Relaxed surfaces of MgZnNiMnTi4O12 (P1)

Miller indices refer to the conventional cell with roughly a = 5.1 Å, b = 5.6 Å, c = 8.9 Å, alpha = 105.3°, beta = 90.0°, gamma = 117.4°. A slab's termination, or an adsorbate's site, needn't be the most stable one. Unless it was free, the lattice is the bulk crystal's, which may come from another functional.

A (010) slab (4 Mg, 4 Mn, 4 Ni, 48 O, 16 Ti and 4 Zn atoms), relaxed in r2SCAN+U with the first 24 atoms held:
80
Lattice="-10.1635 0 0 -5.0766 -8.8079 0 0 0 23.4608" pbc="T T F"
Ni -12.706 -7.372 6.693
Ni -7.624 -7.372 6.693
Mn -10.166 -2.959 6.705
Mn -5.084 -2.959 6.705
O -9.194 -4.591 7.146
O -4.113 -4.59 7.147
O -6.986 -3.014 7.139
O -1.904 -3.014 7.139
O -9.269 -1.283 7.137
O -4.187 -1.284 7.137
O -9.434 -7.416 7.159
O -4.352 -7.416 7.159
O -11.839 -5.781 7.163
O -6.757 -5.781 7.163
O -6.661 -0.097 7.151
O -1.579 -0.097 7.152
Ti -10.172 -5.926 7.992
Ti -5.091 -5.927 7.992
Ti -7.621 -1.47 7.976
Ti -2.54 -1.471 7.975
Ti -7.655 -4.443 8.455
Ti -2.573 -4.444 8.454
Ti -10.142 -0.019 8.469
Ti -5.06 -0.018 8.47
O -11.039 -4.587 9.331
O -5.957 -4.587 9.331
O -8.372 -2.911 9.309
O -3.29 -2.911 9.309
O -6.032 -1.431 9.293
O -0.95 -1.431 9.293
O -8.474 -0.157 9.334
O -3.392 -0.157 9.334
O -10.866 -7.304 9.356
O -5.784 -7.304 9.356
O -8.604 -5.809 9.364
O -3.522 -5.809 9.364
Zn -10.18 -2.996 10.235
Zn -5.098 -2.996 10.235
Mg -12.698 -7.338 10.304
Mg -7.616 -7.337 10.304
Ni -10.159 -5.903 10.811
Ni -5.076 -5.903 10.811
Mn -7.637 -1.507 10.901
Mn -2.555 -1.507 10.9
O -11.834 -8.643 11.792
O -6.753 -8.642 11.792
O -14.274 -7.43 11.81
O -9.192 -7.43 11.811
O -11.958 -5.973 11.807
O -6.875 -5.973 11.807
O -9.317 -4.334 11.828
O -4.235 -4.334 11.828
O -11.738 -3.096 11.799
O -6.656 -3.096 11.8
O -9.513 -1.558 11.802
O -4.43 -1.558 11.803
Ti -12.705 -4.465 12.697
Ti -7.623 -4.465 12.697
Ti -5.093 -0.008 12.694
Ti -0.011 -0.009 12.694
Ti -12.688 -7.377 13.172
Ti -7.606 -7.377 13.172
Ti -10.192 -2.966 13.151
Ti -5.11 -2.966 13.151
O -13.67 -8.737 13.98
O -8.588 -8.737 13.98
O -11.044 -7.542 13.994
O -5.962 -7.541 13.994
O -13.363 -5.87 13.999
O -8.281 -5.87 13.999
O -11.147 -4.3 13.996
O -6.066 -4.3 13.996
O -8.531 -3.134 13.979
O -3.449 -3.134 13.98
O -10.875 -1.446 13.984
O -5.793 -1.445 13.984
Mg -10.157 -5.888 14.231
Mg -5.075 -5.888 14.232
Zn -7.639 -1.518 14.237
Zn -2.558 -1.518 14.237

A (010) slab with H2O added as an adsorbate (2 H, 4 Mg, 4 Mn, 4 Ni, 49 O, 16 Ti and 4 Zn atoms), relaxed in r2SCAN+U with the first 24 atoms held:
83
Lattice="-10.1635 0 0 -5.0766 -8.8079 0 0 0 23.4608" pbc="T T F"
Mg -10.162 -5.893 6.695
Mg -5.08 -5.892 6.693
Zn -7.646 -1.517 6.747
Zn -2.565 -1.517 6.747
O -13.676 -8.735 7.009
O -8.594 -8.734 7.009
O -11.043 -7.536 6.996
O -5.961 -7.535 6.996
O -13.378 -5.867 6.991
O -8.297 -5.866 6.992
O -11.15 -4.316 6.989
O -6.068 -4.316 6.989
O -8.531 -3.138 7.002
O -3.449 -3.139 7.002
O -10.882 -1.443 7.001
O -5.8 -1.444 7.001
Ti -12.691 -7.372 7.823
Ti -7.609 -7.372 7.822
Ti -10.198 -2.973 7.83
Ti -5.117 -2.972 7.832
Ti -12.716 -4.466 8.292
Ti -7.635 -4.467 8.291
Ti -5.091 -0.007 8.293
Ti -0.01 -0.008 8.292
O -11.836 -8.643 9.193
O -6.756 -8.648 9.194
O -14.274 -7.435 9.182
O -9.191 -7.434 9.181
O -11.967 -5.971 9.184
O -6.888 -5.974 9.181
O -9.322 -4.324 9.167
O -4.241 -4.325 9.162
O -11.745 -3.095 9.182
O -6.665 -3.095 9.181
O -9.514 -1.562 9.18
O -4.43 -1.561 9.179
Mn -7.641 -1.51 10.087
Mn -2.556 -1.511 10.101
Ni -10.158 -5.903 10.173
Ni -5.082 -5.9 10.162
Mg -12.7 -7.338 10.695
Mg -7.627 -7.341 10.684
Zn -10.178 -2.999 10.732
Zn -5.089 -2.999 10.746
O -10.854 -7.308 11.614
O -5.789 -7.313 11.608
O -8.603 -5.803 11.615
O -3.528 -5.789 11.601
O -8.477 -0.174 11.644
O -11.035 -4.575 11.675
O -5.965 -4.576 11.652
O -8.404 -2.907 11.725
O -3.294 -2.909 11.692
O -0.919 -1.465 11.744
O -6.025 -1.442 11.697
O -3.381 -0.165 11.656
Ti -15.21 -8.799 12.519
Ti -5.059 -0.011 12.526
Ti -7.659 -4.455 12.552
Ti -2.575 -4.449 12.555
Ti -10.186 -5.933 12.99
Ti -5.084 -5.923 12.965
Ti -7.588 -1.455 13.003
Ti -2.539 -1.47 13.026
O -9.433 -7.417 13.821
O -4.34 -7.402 13.763
O -11.846 -5.813 13.804
O -6.748 -5.784 13.811
O -6.654 -0.079 13.802
O -1.571 -0.092 13.839
O -9.188 -4.629 13.854
O -4.109 -4.619 13.852
O -6.989 -2.997 13.867
O -1.934 -3.018 13.869
O -4.178 -1.268 13.867
O -9.22 -1.22 13.943
Mn -10.153 -2.943 14.043
Mn -5.069 -2.967 14.219
Ni -7.623 -7.366 14.288
Ni -12.713 -7.363 14.489
H -8.889 -0.325 15.342
O -13.48 -8.545 15.99
H -7.71 -0.303 16.347

A (010) slab with H2O added as an adsorbate (2 H, 4 Mg, 4 Mn, 4 Ni, 49 O, 16 Ti and 4 Zn atoms), relaxed in r2SCAN+U with the first 24 atoms held:
83
Lattice="-10.1635 0 0 -5.0766 -8.8079 0 0 0 23.4608" pbc="T T F"
Ni -12.706 -7.372 6.693
Ni -7.624 -7.372 6.693
Mn -10.166 -2.959 6.705
Mn -5.084 -2.959 6.705
O -9.194 -4.591 7.146
O -4.113 -4.59 7.147
O -6.986 -3.014 7.139
O -1.904 -3.014 7.139
O -9.269 -1.283 7.137
O -4.187 -1.284 7.137
O -9.434 -7.416 7.159
O -4.352 -7.416 7.159
O -11.839 -5.781 7.163
O -6.757 -5.781 7.163
O -6.661 -0.097 7.151
O -1.579 -0.097 7.152
Ti -10.172 -5.926 7.992
Ti -5.091 -5.927 7.992
Ti -7.621 -1.47 7.976
Ti -2.54 -1.471 7.975
Ti -7.655 -4.443 8.455
Ti -2.573 -4.444 8.454
Ti -10.142 -0.019 8.469
Ti -5.06 -0.018 8.47
O -11.039 -4.59 9.325
O -5.949 -4.58 9.332
O -8.366 -2.906 9.301
O -3.301 -2.924 9.319
O -6.041 -1.422 9.293
O -0.949 -1.434 9.288
O -3.392 -0.167 9.332
O -8.482 -0.147 9.344
O -10.859 -7.303 9.356
O -5.793 -7.303 9.355
O -8.592 -5.81 9.371
O -3.523 -5.819 9.359
Zn -10.172 -2.999 10.225
Mg -7.614 -7.356 10.327
Mg -12.688 -7.332 10.311
Zn -5.124 -2.973 10.252
Ni -5.083 -5.903 10.74
Ni -10.146 -5.904 10.831
Mn -7.643 -1.518 10.912
Mn -2.555 -1.513 10.905
O -6.756 -8.659 11.806
O -11.839 -8.648 11.789
O -9.168 -7.464 11.781
O -11.969 -5.988 11.781
O -9.291 -4.292 11.78
O -11.739 -3.105 11.789
O -6.647 -3.103 11.806
O -4.434 -1.6 11.799
O -9.514 -1.546 11.805
O -14.331 -7.347 11.911
O -6.816 -5.977 11.876
O -4.264 -4.467 11.942
Ti -12.648 -4.481 12.716
Ti -7.636 -4.459 12.738
Ti -5.077 -0.013 12.679
Ti -0.043 -0.028 12.748
Ti -10.169 -2.985 13.117
Ti -12.645 -7.391 13.185
Ti -7.635 -7.371 13.215
Ti -5.111 -2.982 13.193
Mg -5.028 -5.907 13.46
O -11.103 -4.335 13.943
O -8.596 -8.76 13.989
O -13.648 -8.745 13.986
O -10.996 -7.54 13.961
O -5.979 -7.534 13.986
O -8.38 -5.873 13.985
O -6.067 -4.333 13.979
O -8.525 -3.139 13.988
O -3.421 -3.142 13.975
O -10.861 -1.468 13.992
O -5.786 -1.451 13.999
O -13.308 -5.885 14.051
Zn -7.631 -1.524 14.243
Zn -2.545 -1.527 14.246
Mg -10.2 -5.898 14.626
H -12.326 -5.682 15.628
O -11.54 -5.822 16.213
H -11.735 -6.628 16.7

A (010) slab (4 Mg, 4 Mn, 4 Ni, 48 O, 16 Ti and 4 Zn atoms), relaxed in r2SCAN+U with the first 24 atoms held:
80
Lattice="-10.1635 0 0 -5.0766 -8.8079 0 0 0 23.4608" pbc="T T F"
Ni -12.706 -7.372 6.693
Ni -7.624 -7.372 6.693
Mn -10.166 -2.959 6.705
Mn -5.084 -2.959 6.705
O -9.194 -4.591 7.146
O -4.113 -4.59 7.147
O -6.986 -3.014 7.139
O -1.904 -3.014 7.139
O -9.269 -1.283 7.137
O -4.187 -1.284 7.137
O -9.434 -7.416 7.159
O -4.352 -7.416 7.159
O -11.839 -5.781 7.163
O -6.757 -5.781 7.163
O -6.661 -0.097 7.151
O -1.579 -0.097 7.152
Ti -10.172 -5.926 7.992
Ti -5.091 -5.927 7.992
Ti -7.621 -1.47 7.976
Ti -2.54 -1.471 7.975
Ti -7.655 -4.443 8.455
Ti -2.573 -4.444 8.454
Ti -10.142 -0.019 8.469
Ti -5.06 -0.018 8.47
O -11.038 -4.588 9.326
O -5.948 -4.58 9.329
O -8.369 -2.909 9.304
O -3.3 -2.923 9.319
O -6.04 -1.423 9.292
O -0.95 -1.434 9.288
O -3.393 -0.166 9.333
O -8.481 -0.148 9.343
O -10.861 -7.303 9.356
O -5.794 -7.302 9.352
O -8.592 -5.81 9.371
O -3.519 -5.82 9.36
Zn -10.177 -2.999 10.233
Mg -7.615 -7.354 10.324
Mg -12.687 -7.332 10.325
Zn -5.12 -2.976 10.25
Ni -5.078 -5.904 10.735
Ni -10.15 -5.905 10.823
Mn -7.643 -1.508 10.912
Mn -2.554 -1.522 10.909
O -6.76 -8.66 11.796
O -11.838 -8.641 11.798
O -9.177 -7.449 11.8
O -11.946 -5.984 11.805
O -9.305 -4.317 11.807
O -11.735 -3.111 11.801
O -6.649 -3.096 11.793
O -9.519 -1.561 11.799
O -4.438 -1.581 11.799
O -14.323 -7.364 11.884
O -6.799 -5.974 11.868
O -4.265 -4.443 11.92
Ti -12.673 -4.487 12.734
Ti -7.626 -4.449 12.726
Ti -5.088 -0.015 12.688
Ti -0.033 -0.031 12.733
Ti -10.184 -2.979 13.13
Ti -12.669 -7.384 13.209
Ti -7.616 -7.39 13.204
Ti -5.113 -2.968 13.189
Mg -5.058 -5.899 13.458
O -13.662 -8.759 13.974
O -8.595 -8.754 13.991
O -11.02 -7.548 14.007
O -5.965 -7.545 13.974
O -13.346 -5.879 13.993
O -8.318 -5.871 13.982
O -11.126 -4.313 14.002
O -6.069 -4.317 13.972
O -8.527 -3.138 13.979
O -3.43 -3.127 13.969
O -10.868 -1.461 13.99
O -5.793 -1.444 13.998
Zn -7.635 -1.525 14.269
Zn -2.549 -1.521 14.267
Mg -10.164 -5.898 14.364
